Relaxed structures from a DFT study of S substituting for Al at the coincidence interface of NiAl(110) with Ta-terminated WC-type TaN(0001)

They can include metastable forms and reference structures, such as a clean host or a free molecule. Learned potentials proposed many of the starting structures, and made any amorphous part.

A periodic cell (Al77N60Ni78STa80), relaxed in r2SCAN with the first 66 atoms held:
296
Lattice="-8.5906 8.0993 0 -5.7271 -12.149 0 -0.0582 0.4346 23.472" pbc="T T T"
Ni -6.718 -8.091 0.208
Ni -8.602 -3.862 0.227
Ni -9.191 -7.837 0.317
Ni -6.102 -4.305 0.259
Ni -3.56 -4.176 0.258
Ni -12.082 -3.805 0.308
Ni -11.728 -0.152 0.332
Ni -0.564 -0.095 0.284
Ni -8.913 0.208 0.302
Ni -9.167 4.173 0.252
Ni -5.968 4.305 0.345
Al -4.942 -9.923 0.364
Al -4.818 -6.424 0.356
Al -10.448 -5.653 0.384
Al -2.179 -2.166 0.442
Al -10.343 -2.115 0.378
Al -7.555 -1.764 0.414
Al -1.997 1.885 0.4
Al -10.459 2.085 0.374
Al -7.443 2.376 0.408
Al -7.668 6.096 0.378
Al -4.993 -2.033 0.492
Ni -3.462 -0.178 0.512
Ni -6.156 0.343 0.475
Al -4.598 2.141 0.517
Al -7.687 -6.005 0.758
N -4.347 -6.405 20.047
N -5.057 -9.253 20.054
N -7.192 -7.238 20.104
N -9.377 -5.212 20.108
N -6.496 -4.389 20.088
N -3.619 -3.574 20.053
N -11.529 -3.186 20.069
N -8.662 -2.391 20.101
N -5.774 -1.571 20.094
N -2.891 -0.736 20.09
N -10.801 -0.348 20.075
N -7.946 0.446 20.101
N -5.075 1.257 20.11
N -2.199 2.089 20.079
N -10.095 2.502 20.054
N -7.24 3.281 20.074
N -4.354 4.089 20.077
N -9.35 5.323 20.077
N -6.504 6.116 20.08
N -8.64 8.171 20.066
Ta -6.258 -10.439 21.516
Ta -8.389 -8.433 21.543
Ta -5.473 -7.631 21.539
Ta -10.57 -6.49 21.504
Ta -4.807 -4.744 21.475
Ta -12.706 -4.4 21.525
Ta -6.971 -2.798 21.55
Ta -4.045 -1.955 21.532
Ta -12.017 -1.556 21.528
Ta -1.183 -1.141 21.531
Ta -9.159 -0.771 21.541
Ta -11.3 1.288 21.519
Ta -8.502 2.066 21.524
Ta -5.632 2.887 21.543
Ta -10.563 4.123 21.522
Ta -7.689 4.861 21.549
Ta -7.681 -5.612 21.599
Ta -9.924 -3.611 21.555
Ta -6.274 0.002 21.598
Ta -3.388 0.92 21.597
Ni -3.379 -6.104 2.349
Ni -11.928 -1.971 2.344
Ni -6.305 -10.113 2.409
Al -4.821 -8.117 2.393
Ni -11.888 -5.941 2.378
Al -4.805 -4.051 2.423
Al -13.407 -3.991 2.357
Al -1.966 -4.04 2.386
Al -10.445 -3.925 2.405
Ni -8.961 -1.931 2.433
Al -1.959 -0.012 2.426
Al -10.433 0.052 2.37
Ni -9.019 2.122 2.381
Al -7.611 4.178 2.39
Ni -9.123 6.113 2.386
Al -7.704 -8.07 2.474
Ni -6.167 -6.07 2.544
Al -7.584 -3.971 2.48
Ni -3.46 -2.01 2.516
Ni -6.224 -1.937 2.547
Al -7.605 0.13 2.451
Al -4.81 0.068 2.518
Ni -6.158 2.143 2.499
Ni -3.345 2.05 2.529
Al -4.764 4.151 2.464
Ni -9.134 -5.992 2.586
Ni -11.944 -3.958 4.386
Al -13.377 -1.964 4.391
Al -10.485 -1.967 4.412
Ni -11.908 0.04 4.375
Ni -0.496 0.048 4.406
Ni -9.054 0.06 4.447
Al -10.497 2.089 4.401
Ni -9.072 4.122 4.41
Al -7.638 6.14 4.411
Al -7.65 -10.063 4.483
Ni -9.104 -8.025 4.528
Ni -6.222 -8.036 4.46
Al -10.546 -6 4.525
Al -7.649 -6.016 4.529
Al -4.745 -6.028 4.471
Ni -9.064 -3.997 4.489
Ni -6.203 -4.02 4.514
Ni -3.362 -3.966 4.454
Al -7.642 -1.969 4.527
Al -4.81 -1.963 4.549
Al -1.924 -1.975 4.454
Ni -6.229 0.08 4.541
Ni -3.367 0.053 4.501
Al -7.648 2.105 4.484
Al -4.786 2.091 4.536
Ni -6.214 4.102 4.477
Ni -6.196 -10.027 6.435
Al -4.748 -8.024 6.424
Ni -3.324 -5.978 6.44
Al -13.38 -3.98 6.404
Ni -11.933 -1.972 6.415
Al -10.506 0.05 6.426
Al -1.91 0.089 6.448
Ni -9.056 6.139 6.447
Al -7.636 -8.013 6.515
Ni -11.984 -6.007 6.513
Ni -6.187 -6.006 6.524
Al -10.529 -4.007 6.481
Al -4.772 -3.96 6.524
Ni -9.102 -1.985 6.506
Ni -3.32 -1.953 6.514
Al -7.667 0.054 6.542
Ni -9.104 2.089 6.479
Ni -3.341 2.112 6.52
Al -10.491 4.123 6.477
Al -7.657 4.094 6.51
Ni -9.096 -6.02 6.575
Al -7.654 -3.992 6.55
Ni -6.239 -1.955 6.579
Al -4.783 0.067 6.557
Ni -6.226 2.064 6.563
Al -4.808 4.109 6.558
Ni -12.04 -4.034 8.445
Al -13.364 -1.948 8.438
Ni -11.92 0.009 8.424
Ni -0.478 0.13 8.401
Al -10.561 2.01 8.447
Al -7.592 -9.983 8.52
Ni -6.121 -7.963 8.475
Al -4.739 -5.959 8.496
Al -10.546 -2.036 8.512
Al -1.841 -1.872 8.461
Ni -9.163 -0.001 8.521
Ni -3.257 0.114 8.516
Al -7.69 2.019 8.549
Al -7.674 6.078 8.53
Ni -9.033 -8.006 8.576
Al -10.575 -6.073 8.574
Al -7.621 -5.954 8.581
Ni -9.151 -4.023 8.567
Ni -6.187 -3.934 8.582
Ni -3.365 -3.915 8.578
Al -7.702 -1.975 8.585
Al -4.758 -1.893 8.551
Ni -6.234 0.062 8.624
Al -4.722 2.077 8.582
Ni -9.065 4.046 8.605
Ni -6.247 4.023 8.606
S -10.537 4.139 10.223
Ni -6.1 -9.786 10.477
Al -4.573 -7.934 10.47
Al -7.434 -7.777 10.55
Al -10.778 -4.225 10.516
Al -13.602 -4.067 10.454
Ni -12.017 -2.214 10.457
Al -10.579 -0.079 10.542
Al -1.859 0.222 10.531
Ni -5.985 -5.82 10.591
Ni -3.454 -5.717 10.608
Al -7.714 -4.014 10.579
Al -4.871 -3.577 10.622
Al -4.615 -0.142 10.583
Al -7.848 0.263 10.593
Al -7.55 3.668 10.647
Al -4.717 4.109 10.587
Ni -9.149 -5.974 10.697
Ni -9.183 -2.088 10.661
Ni -2.903 -1.949 10.668
Ni -6.443 -1.727 10.663
Ni -5.945 1.837 10.655
Ni -9.584 2.151 10.684
Ni -3.172 2.227 10.657
Ni -9.009 5.774 10.667
Ni -6.461 5.942 10.698
Ta -10.525 4.105 12.719
Ta -6.287 -10.53 12.823
Ta -11.983 -1.504 12.825
Ta -8.5 -8.455 12.908
Ta -5.632 -7.644 12.892
Ta -10.556 -6.403 12.899
Ta -7.681 -5.668 12.884
Ta -4.853 -4.873 12.923
Ta -12.632 -4.384 12.895
Ta -9.774 -3.562 12.894
Ta -6.98 -2.78 12.909
Ta -4.193 -1.994 12.869
Ta -1.231 -1.172 12.873
Ta -9.113 -0.724 12.909
Ta -6.279 0.063 12.896
Ta -3.429 0.862 12.887
Ta -11.255 1.281 12.871
Ta -8.336 2.086 12.886
Ta -5.572 2.917 12.92
Ta -7.666 4.975 12.952
N -5.076 -9.272 14.318
N -4.352 -6.443 14.348
N -9.346 -5.204 14.35
N -3.637 -3.594 14.296
N -11.48 -3.162 14.334
N -2.929 -0.768 14.321
N -10.787 -0.34 14.34
N -2.222 2.069 14.334
N -10.06 2.497 14.299
N -9.367 5.319 14.322
N -8.637 8.151 14.331
N -7.239 -7.248 14.363
N -6.503 -4.414 14.355
N -8.637 -2.359 14.363
N -5.797 -1.567 14.358
N -7.916 0.463 14.37
N -5.071 1.274 14.355
N -7.209 3.315 14.379
N -4.365 4.123 14.378
N -6.479 6.147 14.37
Ta -6.261 -10.477 15.747
Ta -11.986 -1.559 15.748
Ta -10.555 4.108 15.727
Ta -8.413 -8.453 15.779
Ta -5.547 -7.647 15.762
Ta -10.553 -6.414 15.785
Ta -7.694 -5.614 15.78
Ta -4.827 -4.807 15.763
Ta -12.699 -4.386 15.765
Ta -9.835 -3.58 15.774
Ta -6.975 -2.78 15.783
Ta -4.112 -1.971 15.756
Ta -1.253 -1.157 15.752
Ta -9.121 -0.747 15.779
Ta -6.259 0.057 15.783
Ta -3.399 0.861 15.771
Ta -11.269 1.275 15.752
Ta -8.408 2.089 15.77
Ta -5.546 2.894 15.789
Ta -7.694 4.923 15.784
N -5.066 -9.259 17.197
N -7.216 -7.233 17.22
N -4.35 -6.426 17.198
N -9.358 -5.207 17.225
N -6.504 -4.402 17.219
N -3.63 -3.584 17.192
N -11.508 -3.179 17.207
N -8.645 -2.373 17.224
N -5.781 -1.564 17.221
N -2.918 -0.752 17.209
N -10.795 -0.347 17.205
N -7.928 0.46 17.223
N -5.065 1.266 17.228
N -2.204 2.077 17.211
N -10.08 2.492 17.193
N -7.217 3.293 17.224
N -4.352 4.101 17.225
N -9.367 5.324 17.199
N -6.498 6.136 17.218
N -8.645 8.159 17.199
Ta -6.259 -10.467 18.642
Ta -5.544 -7.631 18.647
Ta -4.828 -4.796 18.635
Ta -12.704 -4.398 18.648
Ta -11.988 -1.56 18.643
Ta -1.246 -1.151 18.649
Ta -11.273 1.277 18.638
Ta -10.555 4.115 18.632
Ta -8.407 -8.448 18.663
Ta -10.556 -6.427 18.66
Ta -7.692 -5.614 18.682
Ta -9.842 -3.591 18.665
Ta -6.98 -2.778 18.669
Ta -4.108 -1.959 18.653
Ta -9.127 -0.758 18.663
Ta -6.26 0.051 18.679
Ta -3.396 0.867 18.672
Ta -8.413 2.077 18.655
Ta -5.548 2.88 18.67
Ta -7.695 4.916 18.657

A periodic cell (Al77N60Ni78STa80), relaxed in r2SCAN with the first 66 atoms held:
296
Lattice="-8.5906 8.0993 0 -5.7271 -12.149 0 -0.0582 0.4346 23.472" pbc="T T T"
Ni -6.718 -8.091 0.208
Ni -8.602 -3.862 0.227
Ni -9.191 -7.837 0.317
Ni -6.102 -4.305 0.259
Ni -3.56 -4.176 0.258
Ni -12.082 -3.805 0.308
Ni -11.728 -0.152 0.332
Ni -0.564 -0.095 0.284
Ni -8.913 0.208 0.302
Ni -9.167 4.173 0.252
Ni -5.968 4.305 0.345
Al -4.942 -9.923 0.364
Al -4.818 -6.424 0.356
Al -10.448 -5.653 0.384
Al -2.179 -2.166 0.442
Al -10.343 -2.115 0.378
Al -7.555 -1.764 0.414
Al -1.997 1.885 0.4
Al -10.459 2.085 0.374
Al -7.443 2.376 0.408
Al -7.668 6.096 0.378
Al -4.993 -2.033 0.492
Ni -3.462 -0.178 0.512
Ni -6.156 0.343 0.475
Al -4.598 2.141 0.517
Al -7.687 -6.005 0.758
N -4.347 -6.405 20.047
N -5.057 -9.253 20.054
N -7.192 -7.238 20.104
N -9.377 -5.212 20.108
N -6.496 -4.389 20.088
N -3.619 -3.574 20.053
N -11.529 -3.186 20.069
N -8.662 -2.391 20.101
N -5.774 -1.571 20.094
N -2.891 -0.736 20.09
N -10.801 -0.348 20.075
N -7.946 0.446 20.101
N -5.075 1.257 20.11
N -2.199 2.089 20.079
N -10.095 2.502 20.054
N -7.24 3.281 20.074
N -4.354 4.089 20.077
N -9.35 5.323 20.077
N -6.504 6.116 20.08
N -8.64 8.171 20.066
Ta -6.258 -10.439 21.516
Ta -8.389 -8.433 21.543
Ta -5.473 -7.631 21.539
Ta -10.57 -6.49 21.504
Ta -4.807 -4.744 21.475
Ta -12.706 -4.4 21.525
Ta -6.971 -2.798 21.55
Ta -4.045 -1.955 21.532
Ta -12.017 -1.556 21.528
Ta -1.183 -1.141 21.531
Ta -9.159 -0.771 21.541
Ta -11.3 1.288 21.519
Ta -8.502 2.066 21.524
Ta -5.632 2.887 21.543
Ta -10.563 4.123 21.522
Ta -7.689 4.861 21.549
Ta -7.681 -5.612 21.599
Ta -9.924 -3.611 21.555
Ta -6.274 0.002 21.598
Ta -3.388 0.92 21.597
Ni -3.373 -6.076 2.349
Ni -11.918 -1.953 2.344
Ni -6.291 -10.081 2.408
Al -4.8 -8.09 2.398
Ni -11.874 -5.91 2.369
Al -13.4 -3.962 2.355
Al -4.792 -4.015 2.413
Al -1.963 -4.013 2.372
Al -10.427 -3.897 2.402
Ni -8.951 -1.896 2.426
Al -1.948 0.023 2.422
Al -10.427 0.082 2.375
Ni -9.016 2.151 2.372
Al -7.593 4.206 2.37
Al -4.732 4.195 2.445
Ni -9.12 6.14 2.375
Al -7.67 -8.029 2.481
Ni -6.145 -6.032 2.54
Al -7.557 -3.927 2.459
Ni -3.449 -1.973 2.512
Ni -6.203 -1.881 2.54
Al -4.784 0.115 2.517
Al -7.593 0.169 2.451
Ni -3.314 2.103 2.517
Ni -6.13 2.179 2.485
Ni -9.103 -5.948 2.586
Al -4.768 -9.996 4.394
Ni -11.923 -3.893 4.382
Ni -3.352 -3.898 4.43
Al -10.458 -1.891 4.408
Al -1.908 -1.903 4.441
Ni -11.892 0.11 4.397
Ni -0.482 0.108 4.41
Al -10.48 2.155 4.393
Ni -9.053 4.193 4.36
Ni -6.164 4.179 4.423
Al -7.612 6.212 4.386
Al -7.621 -9.993 4.482
Ni -6.193 -7.962 4.469
Ni -9.061 -7.946 4.515
Al -4.724 -5.959 4.474
Al -10.507 -5.917 4.507
Al -7.614 -5.938 4.529
Ni -9.02 -3.92 4.465
Ni -6.175 -3.948 4.493
Al -7.607 -1.885 4.512
Al -4.788 -1.883 4.543
Ni -9.027 0.147 4.459
Ni -3.337 0.121 4.511
Ni -6.191 0.167 4.537
Al -7.614 2.183 4.455
Al -4.744 2.17 4.523
Ni -6.184 -9.917 6.442
Al -4.723 -7.912 6.448
Al -13.361 -3.861 6.397
Ni -11.904 -1.849 6.407
Al -10.457 0.175 6.44
Ni -9.044 2.216 6.445
Al -10.467 4.232 6.399
Al -7.575 4.226 6.404
Ni -9.018 6.257 6.415
Al -7.604 -7.903 6.527
Ni -11.933 -5.851 6.473
Ni -6.157 -5.9 6.538
Ni -3.292 -5.878 6.45
Al -10.477 -3.877 6.452
Al -7.604 -3.879 6.541
Al -4.761 -3.862 6.497
Ni -9.035 -1.864 6.482
Ni -3.303 -1.846 6.507
Al -7.619 0.176 6.54
Al -1.882 0.185 6.469
Ni -6.18 2.185 6.534
Ni -3.293 2.218 6.513
Al -4.753 4.232 6.52
Ni -9.056 -5.893 6.57
Ni -6.2 -1.836 6.569
Al -4.742 0.178 6.563
Ni -9.003 4.241 8.292
Al -4.775 -9.87 8.421
Ni -11.992 -3.834 8.389
Ni -3.284 -3.808 8.419
Al -10.453 -1.861 8.444
Ni -11.847 0.192 8.437
Ni -0.437 0.225 8.416
Al -7.553 -9.855 8.55
Ni -6.11 -7.807 8.519
Al -4.672 -5.824 8.515
Ni -9.096 -3.888 8.542
Al -1.801 -1.777 8.483
Ni -9.072 0.193 8.541
Ni -3.222 0.231 8.549
Al -10.464 2.229 8.47
Al -4.679 2.212 8.543
Ni -6.176 4.196 8.465
Al -7.605 6.228 8.514
Ni -9.017 -7.869 8.575
Al -10.551 -5.915 8.555
Al -7.592 -5.826 8.581
Ni -6.124 -3.815 8.612
Al -7.641 -1.864 8.582
Al -4.701 -1.795 8.552
Ni -6.197 0.19 8.626
Al -7.637 2.209 8.562
Al -10.307 4.38 10.228
Ni -11.922 -1.901 10.29
Al -10.753 -3.952 10.439
Al -13.473 -3.703 10.436
Al -4.493 -7.774 10.502
Al -10.484 0.057 10.54
Ni -6.071 -9.569 10.577
Al -7.479 -7.592 10.571
Ni -5.871 -5.738 10.619
Ni -3.268 -5.636 10.569
Al -7.659 -3.99 10.582
Al -4.586 -3.569 10.569
Al -4.636 -0.058 10.586
Al -7.747 0.175 10.587
Al -1.764 0.372 10.552
Ni -5.888 1.945 10.578
Al -4.714 4.214 10.56
Ni -8.876 6.296 10.619
Ni -12.054 -5.951 10.662
Ni -9.292 -5.795 10.714
Ni -9.129 -2.036 10.65
Ni -6.326 -1.796 10.655
Ni -2.865 -1.705 10.747
Ni -9.421 2.239 10.702
Ni -3.166 2.32 10.655
S -7.486 3.287 11.149
Ta -12.011 -1.544 12.776
Ta -6.301 -10.524 12.859
Ta -8.495 -8.476 12.909
Ta -5.668 -7.664 12.896
Ta -10.574 -6.424 12.901
Ta -7.703 -5.669 12.879
Ta -4.875 -4.872 12.913
Ta -12.667 -4.438 12.877
Ta -2.045 -4.017 12.853
Ta -9.792 -3.594 12.892
Ta -6.99 -2.783 12.914
Ta -4.202 -2 12.887
Ta -1.27 -1.202 12.878
Ta -9.134 -0.749 12.913
Ta -6.277 0.037 12.924
Ta -3.435 0.84 12.889
Ta -11.287 1.278 12.879
Ta -5.564 2.877 12.926
Ta -7.711 4.958 12.868
Ta -8.421 2.018 12.981
N -5.094 -9.284 14.315
N -4.379 -6.452 14.346
N -9.365 -5.226 14.347
N -3.674 -3.6 14.336
N -11.506 -3.192 14.319
N -2.946 -0.777 14.335
N -10.817 -0.364 14.329
N -2.232 2.057 14.343
N -9.379 5.308 14.333
N -6.514 6.113 14.346
N -8.66 8.132 14.329
N -7.255 -7.258 14.364
N -6.521 -4.421 14.358
N -8.656 -2.376 14.364
N -5.811 -1.577 14.374
N -7.934 0.434 14.402
N -5.079 1.258 14.367
N -10.094 2.465 14.351
N -7.233 3.287 14.364
N -4.38 4.096 14.377
Ta -12.002 -1.578 15.735
Ta -6.272 -10.489 15.755
Ta -8.425 -8.464 15.782
Ta -5.562 -7.657 15.763
Ta -10.57 -6.433 15.78
Ta -7.711 -5.625 15.78
Ta -4.846 -4.818 15.77
Ta -12.716 -4.405 15.756
Ta -9.854 -3.597 15.769
Ta -6.992 -2.791 15.788
Ta -4.128 -1.979 15.774
Ta -1.264 -1.169 15.761
Ta -9.141 -0.766 15.786
Ta -6.273 0.046 15.798
Ta -3.41 0.853 15.778
Ta -11.29 1.256 15.763
Ta -8.423 2.072 15.801
Ta -5.56 2.881 15.793
Ta -10.571 4.096 15.752
Ta -7.71 4.907 15.769
N -5.074 -9.269 17.196
N -7.227 -7.24 17.221
N -4.363 -6.435 17.202
N -9.37 -5.217 17.222
N -6.516 -4.41 17.222
N -3.642 -3.592 17.203
N -11.52 -3.19 17.201
N -8.658 -2.385 17.226
N -5.792 -1.572 17.229
N -2.927 -0.758 17.216
N -10.809 -0.361 17.205
N -7.939 0.447 17.235
N -5.074 1.259 17.234
N -2.212 2.07 17.215
N -10.094 2.481 17.209
N -7.224 3.287 17.224
N -4.363 4.093 17.226
N -9.373 5.314 17.204
N -6.511 6.123 17.21
N -8.653 8.149 17.2
Ta -6.263 -10.471 18.643
Ta -5.55 -7.636 18.648
Ta -4.835 -4.801 18.639
Ta -12.709 -4.404 18.645
Ta -11.994 -1.567 18.641
Ta -11.28 1.271 18.643
Ta -10.56 4.111 18.64
Ta -8.412 -8.452 18.664
Ta -10.563 -6.432 18.658
Ta -7.699 -5.618 18.682
Ta -9.849 -3.597 18.664
Ta -6.987 -2.783 18.671
Ta -4.114 -1.962 18.659
Ta -1.25 -1.154 18.652
Ta -9.134 -0.765 18.666
Ta -6.265 0.047 18.685
Ta -3.4 0.864 18.676
Ta -8.419 2.072 18.663
Ta -5.552 2.877 18.672
Ta -7.7 4.912 18.656

A periodic cell (Al77N60Ni78STa80), relaxed in r2SCAN with the first 66 atoms held:
296
Lattice="-8.5906 8.0993 0 -5.7271 -12.149 0 -0.0582 0.4346 23.472" pbc="T T T"
Ni -6.718 -8.091 0.208
Ni -8.602 -3.862 0.227
Ni -9.191 -7.837 0.317
Ni -6.102 -4.305 0.259
Ni -3.56 -4.176 0.258
Ni -12.082 -3.805 0.308
Ni -11.728 -0.152 0.332
Ni -0.564 -0.095 0.284
Ni -8.913 0.208 0.302
Ni -9.167 4.173 0.252
Ni -5.968 4.305 0.345
Al -4.942 -9.923 0.364
Al -4.818 -6.424 0.356
Al -10.448 -5.653 0.384
Al -2.179 -2.166 0.442
Al -10.343 -2.115 0.378
Al -7.555 -1.764 0.414
Al -1.997 1.885 0.4
Al -10.459 2.085 0.374
Al -7.443 2.376 0.408
Al -7.668 6.096 0.378
Al -4.993 -2.033 0.492
Ni -3.462 -0.178 0.512
Ni -6.156 0.343 0.475
Al -4.598 2.141 0.517
Al -7.687 -6.005 0.758
N -4.347 -6.405 20.047
N -5.057 -9.253 20.054
N -7.192 -7.238 20.104
N -9.377 -5.212 20.108
N -6.496 -4.389 20.088
N -3.619 -3.574 20.053
N -11.529 -3.186 20.069
N -8.662 -2.391 20.101
N -5.774 -1.571 20.094
N -2.891 -0.736 20.09
N -10.801 -0.348 20.075
N -7.946 0.446 20.101
N -5.075 1.257 20.11
N -2.199 2.089 20.079
N -10.095 2.502 20.054
N -7.24 3.281 20.074
N -4.354 4.089 20.077
N -9.35 5.323 20.077
N -6.504 6.116 20.08
N -8.64 8.171 20.066
Ta -6.258 -10.439 21.516
Ta -8.389 -8.433 21.543
Ta -5.473 -7.631 21.539
Ta -10.57 -6.49 21.504
Ta -4.807 -4.744 21.475
Ta -12.706 -4.4 21.525
Ta -6.971 -2.798 21.55
Ta -4.045 -1.955 21.532
Ta -12.017 -1.556 21.528
Ta -1.183 -1.141 21.531
Ta -9.159 -0.771 21.541
Ta -11.3 1.288 21.519
Ta -8.502 2.066 21.524
Ta -5.632 2.887 21.543
Ta -10.563 4.123 21.522
Ta -7.689 4.861 21.549
Ta -7.681 -5.612 21.599
Ta -9.924 -3.611 21.555
Ta -6.274 0.002 21.598
Ta -3.388 0.92 21.597
Ni -3.386 -6.117 2.348
Ni -11.935 -1.983 2.33
Ni -6.313 -10.131 2.402
Al -4.83 -8.132 2.383
Ni -11.904 -5.96 2.377
Al -4.827 -4.074 2.413
Al -1.983 -4.054 2.375
Al -13.417 -4.008 2.357
Al -10.468 -3.941 2.399
Ni -8.981 -1.951 2.425
Al -10.443 0.038 2.37
Al -1.969 -0.032 2.432
Al -7.626 0.107 2.449
Ni -9.033 2.105 2.377
Al -7.63 4.165 2.378
Ni -9.135 6.099 2.381
Al -7.73 -8.098 2.456
Ni -6.184 -6.097 2.536
Al -7.618 -3.997 2.478
Ni -6.255 -1.973 2.537
Ni -3.478 -2.028 2.512
Al -4.839 0.037 2.513
Ni -3.366 2.012 2.518
Ni -6.187 2.124 2.488
Al -4.787 4.124 2.452
Ni -9.166 -6.018 2.571
Ni -6.246 -8.08 4.425
Ni -11.956 -3.998 4.385
Ni -3.39 -4.011 4.432
Al -13.382 -2.002 4.372
Al -10.507 -1.998 4.406
Ni -11.924 0.01 4.37
Ni -0.503 0.017 4.422
Al -10.526 2.059 4.405
Ni -9.096 4.09 4.378
Al -7.663 6.109 4.413
Al -7.682 -10.113 4.459
Ni -9.151 -8.072 4.496
Al -7.688 -6.064 4.505
Al -4.773 -6.067 4.456
Al -10.579 -6.043 4.518
Ni -6.257 -4.066 4.492
Ni -9.109 -4.045 4.483
Al -7.687 -2.01 4.523
Al -4.855 -2.01 4.529
Al -1.946 -2.009 4.45
Ni -9.086 0.035 4.462
Ni -6.281 0.028 4.536
Ni -3.412 0.003 4.499
Al -4.842 2.043 4.502
Al -7.684 2.067 4.479
Ni -6.25 4.064 4.452
Ni -6.206 -10.094 6.375
Al -7.697 -8.083 6.445
Al -4.782 -8.078 6.389
Al -13.384 -4.038 6.427
Ni -11.945 -2.02 6.405
Al -10.546 0.022 6.441
Al -1.951 0.013 6.432
Ni -3.437 2.036 6.445
Al -10.539 4.075 6.437
Ni -12.008 -6.075 6.516
Ni -6.242 -6.071 6.495
Ni -3.395 -6.021 6.456
Al -10.566 -4.06 6.495
Al -7.711 -4.042 6.536
Al -4.862 -4.025 6.463
Ni -9.157 -2.025 6.51
Ni -3.387 -2.013 6.489
Al -4.843 0.002 6.54
Ni -9.14 2.044 6.493
Al -7.679 4.049 6.466
Al -4.854 4.049 6.539
Ni -9.084 6.105 6.471
Ni -9.131 -6.08 6.553
Ni -6.299 -2.006 6.566
Al -7.724 0.004 6.553
Ni -6.271 2.005 6.552
Al -7.74 -10.098 8.335
Ni -6.226 -8.132 8.33
Ni -3.494 -4.018 8.388
Al -13.341 -2.033 8.413
Ni -11.985 0.011 8.355
Ni -0.529 0.047 8.395
Ni -9.106 3.999 8.431
Ni -9.06 -8.069 8.537
Al -10.591 -6.16 8.549
Ni -12.031 -4.119 8.519
Ni -6.242 -3.985 8.538
Al -10.6 -2.072 8.541
Al -1.909 -2.014 8.478
Ni -3.328 -0.001 8.485
Al -10.644 1.996 8.503
Al -7.75 1.97 8.542
Al -7.725 6.008 8.54
Al -4.851 -6.103 8.575
Al -7.633 -6.032 8.554
Ni -9.192 -4.085 8.564
Al -7.749 -2.005 8.579
Al -4.811 -1.95 8.555
Ni -9.244 -0.025 8.573
Ni -6.28 0.026 8.609
Al -4.776 2.022 8.565
Ni -6.308 3.961 8.621
Ni -6.371 -10.135 10.131
Al -2.092 -4.112 10.217
Al -7.359 -7.931 10.461
Al -13.65 -4.201 10.467
Al -10.815 -0.15 10.547
Al -1.941 0.108 10.514
Ni -6.174 -5.771 10.65
Al -10.716 -4.512 10.578
Al -7.767 -3.984 10.561
Al -4.861 -3.666 10.559
Ni -9.179 -2.058 10.65
Ni -6.438 -1.754 10.647
Al -4.676 -0.111 10.566
Al -7.869 0.221 10.591
Ni -6.031 1.881 10.623
Ni -3.22 2.186 10.622
Al -7.792 3.644 10.606
Al -4.743 4.115 10.566
Ni -8.92 -6.11 10.668
Ni -3.64 -5.928 10.708
Ni -11.809 -2.496 10.651
Ni -3.006 -1.974 10.664
Ni -9.119 5.728 10.677
Ni -6.578 5.841 10.709
Ni -9.69 1.949 10.795
S -4.886 -9.142 11.201
Ta -6.244 -10.491 12.802
Ta -10.508 4.123 12.843
Ta -8.487 -8.434 12.872
Ta -5.509 -7.564 12.874
Ta -10.53 -6.408 12.885
Ta -7.647 -5.653 12.879
Ta -4.791 -4.858 12.938
Ta -12.614 -4.384 12.904
Ta -9.771 -3.543 12.885
Ta -6.964 -2.781 12.901
Ta -4.169 -1.977 12.865
Ta -1.211 -1.18 12.867
Ta -9.107 -0.716 12.899
Ta -6.272 0.065 12.9
Ta -3.414 0.871 12.874
Ta -11.194 1.307 12.931
Ta -8.309 2.084 12.9
Ta -5.554 2.912 12.9
Ta -7.651 4.969 12.94
Ta -11.916 -1.524 12.974
N -5.047 -9.256 14.334
N -7.191 -7.235 14.342
N -9.327 -5.197 14.34
N -3.621 -3.577 14.331
N -2.917 -0.758 14.317
N -5.054 1.278 14.348
N -2.196 2.082 14.309
N -10.025 2.496 14.349
N -9.337 5.339 14.339
N -8.617 8.17 14.319
N -4.313 -6.427 14.378
N -6.48 -4.403 14.354
N -11.46 -3.163 14.362
N -8.619 -2.353 14.362
N -5.783 -1.563 14.355
N -10.752 -0.325 14.398
N -7.897 0.466 14.376
N -7.188 3.318 14.381
N -4.342 4.128 14.36
N -6.461 6.146 14.363
Ta -6.246 -10.467 15.744
Ta -8.389 -8.445 15.76
Ta -5.53 -7.637 15.767
Ta -10.534 -6.411 15.777
Ta -7.675 -5.61 15.775
Ta -4.811 -4.796 15.777
Ta -12.686 -4.384 15.768
Ta -9.816 -3.58 15.778
Ta -6.959 -2.776 15.782
Ta -4.098 -1.961 15.761
Ta -11.968 -1.554 15.793
Ta -1.237 -1.144 15.754
Ta -9.1 -0.745 15.79
Ta -6.241 0.062 15.784
Ta -3.38 0.87 15.762
Ta -11.249 1.283 15.787
Ta -8.386 2.094 15.783
Ta -5.526 2.9 15.782
Ta -10.537 4.12 15.752
Ta -7.674 4.93 15.786
N -5.061 -9.255 17.205
N -7.205 -7.23 17.216
N -4.34 -6.42 17.21
N -9.345 -5.206 17.222
N -6.493 -4.398 17.221
N -3.618 -3.575 17.203
N -11.495 -3.182 17.22
N -8.632 -2.372 17.227
N -5.769 -1.56 17.222
N -2.906 -0.744 17.208
N -10.777 -0.343 17.227
N -7.914 0.462 17.229
N -5.051 1.272 17.224
N -2.192 2.085 17.205
N -10.063 2.499 17.21
N -7.201 3.299 17.225
N -4.338 4.104 17.217
N -9.353 5.332 17.206
N -6.485 6.138 17.216
N -8.636 8.165 17.199
Ta -6.255 -10.464 18.642
Ta -5.54 -7.628 18.65
Ta -4.823 -4.793 18.64
Ta -10.547 4.12 18.641
Ta -8.401 -8.446 18.658
Ta -10.549 -6.427 18.657
Ta -7.687 -5.612 18.68
Ta -12.698 -4.397 18.65
Ta -9.835 -3.592 18.668
Ta -6.973 -2.776 18.669
Ta -4.102 -1.954 18.656
Ta -11.983 -1.559 18.655
Ta -1.24 -1.146 18.65
Ta -9.118 -0.757 18.669
Ta -6.252 0.054 18.679
Ta -3.389 0.871 18.669
Ta -11.266 1.28 18.651
Ta -8.405 2.079 18.66
Ta -5.539 2.883 18.668
Ta -7.688 4.918 18.658
